Relaxed crystal structures

RbZnAuSe2 (Cmme), relaxed in HSEsol:
{"group": "Cmme", "cell": {"a": 6.159, "b": 13.443, "c": 6.564}, "sites": [["Rb", "4g", 0, 0.25, 0.2577], ["Zn", "4a", 0.25, 0, 0], ["Au", "4d", 0, 0, 0.5], ["Se", "8m", 0, 0.1059, 0.7983]]}

RbLiZnSe2 (I-4m2), relaxed in HSEsol:
{"group": "I-4m2", "cell": {"a": 4.109, "c": 13.991}, "sites": [["Rb", "2a", 0, 0, 0], ["Zn", "2c", 0, 0.5, 0.25], ["Li", "2d", 0, 0.5, 0.75], ["Se", "4e", 0, 0, 0.3518]]}

RbLiZnS2 (I-4m2), relaxed in HSEsol:
{"group": "I-4m2", "cell": {"a": 3.956, "c": 13.433}, "sites": [["Rb", "2a", 0, 0, 0], ["Zn", "2c", 0, 0.5, 0.25], ["Li", "2d", 0, 0.5, 0.75], ["S", "4e", 0, 0, 0.3478]]}

RbCuZnS2 (I-4m2), relaxed in HSEsol:
{"group": "I-4m2", "cell": {"a": 3.889, "c": 13.556}, "sites": [["Rb", "2a", 0, 0, 0], ["Zn", "2c", 0, 0.5, 0.25], ["Cu", "2d", 0, 0.5, 0.75], ["S", "4e", 0, 0, 0.3513]]}

RbLiZn3S4 (R3m), relaxed in HSEsol:
{"group": "R3m", "cell": {"a": 3.883, "c": 41.911}, "sites": [["Rb", "3a", 0, 0, 0.6107], ["Li", "3a", 0, 0, 0.8768], ["Zn", "3a", 0, 0, 0.354], ["Zn", "3a", 0, 0, 0.7595], ["Zn", "3a", 0, 0, 0.1674], ["S", "3a", 0, 0, 0.002], ["S", "3a", 0, 0, 0.4097], ["S", "3a", 0, 0, 0.8155], ["S", "3a", 0, 0, 0.2223]]}

RbZn3ScS5 (R3m), relaxed in HSEsol:
{"group": "R3m", "cell": {"a": 3.799, "c": 50.477}, "sites": [["Rb", "3a", 0, 0, 0.2859], ["Sc", "3a", 0, 0, 0.8782], ["Zn", "3a", 0, 0, 0.6834], ["Zn", "3a", 0, 0, 0.4111], ["Zn", "3a", 0, 0, 0.1389], ["S", "3a", 0, 0, 0], ["S", "3a", 0, 0, 0.7293], ["S", "3a", 0, 0, 0.4572], ["S", "3a", 0, 0, 0.1849], ["S", "3a", 0, 0, 0.5724]]}

RbCuZn3S4 (R3m), relaxed in HSEsol:
{"group": "R3m", "cell": {"a": 3.857, "c": 42.385}, "sites": [["Rb", "3a", 0, 0, 0.6112], ["Cu", "3a", 0, 0, 0.8829], ["Zn", "3a", 0, 0, 0.3535], ["Zn", "3a", 0, 0, 0.7587], ["Zn", "3a", 0, 0, 0.1658], ["S", "3a", 0, 0, 0.0011], ["S", "3a", 0, 0, 0.4083], ["S", "3a", 0, 0, 0.8139], ["S", "3a", 0, 0, 0.2212]]}

RbLiZn3S4 (I-4m2), relaxed in HSEsol:
{"group": "I-4m2", "cell": {"a": 3.944, "c": 27.919}, "sites": [["Rb", "2a", 0, 0, 0], ["Zn", "2c", 0, 0.5, 0.25], ["Li", "2d", 0, 0.5, 0.75], ["Zn", "4f", 0, 0.5, 0.6436], ["S", "4e", 0, 0, 0.2969], ["S", "4e", 0, 0, 0.1069]]}

RbLiZn3S4 (I-4m2), relaxed in HSEsol:
{"group": "I-4m2", "cell": {"a": 3.88, "c": 24.718}, "sites": [["Rb", "2b", 0, 0, 0.5], ["Zn", "2c", 0, 0.5, 0.25], ["Li", "2d", 0, 0.5, 0.75], ["Zn", "4f", 0, 0.5, 0.6283], ["S", "4e", 0, 0, 0.3039], ["S", "4e", 0, 0, 0.0839]]}
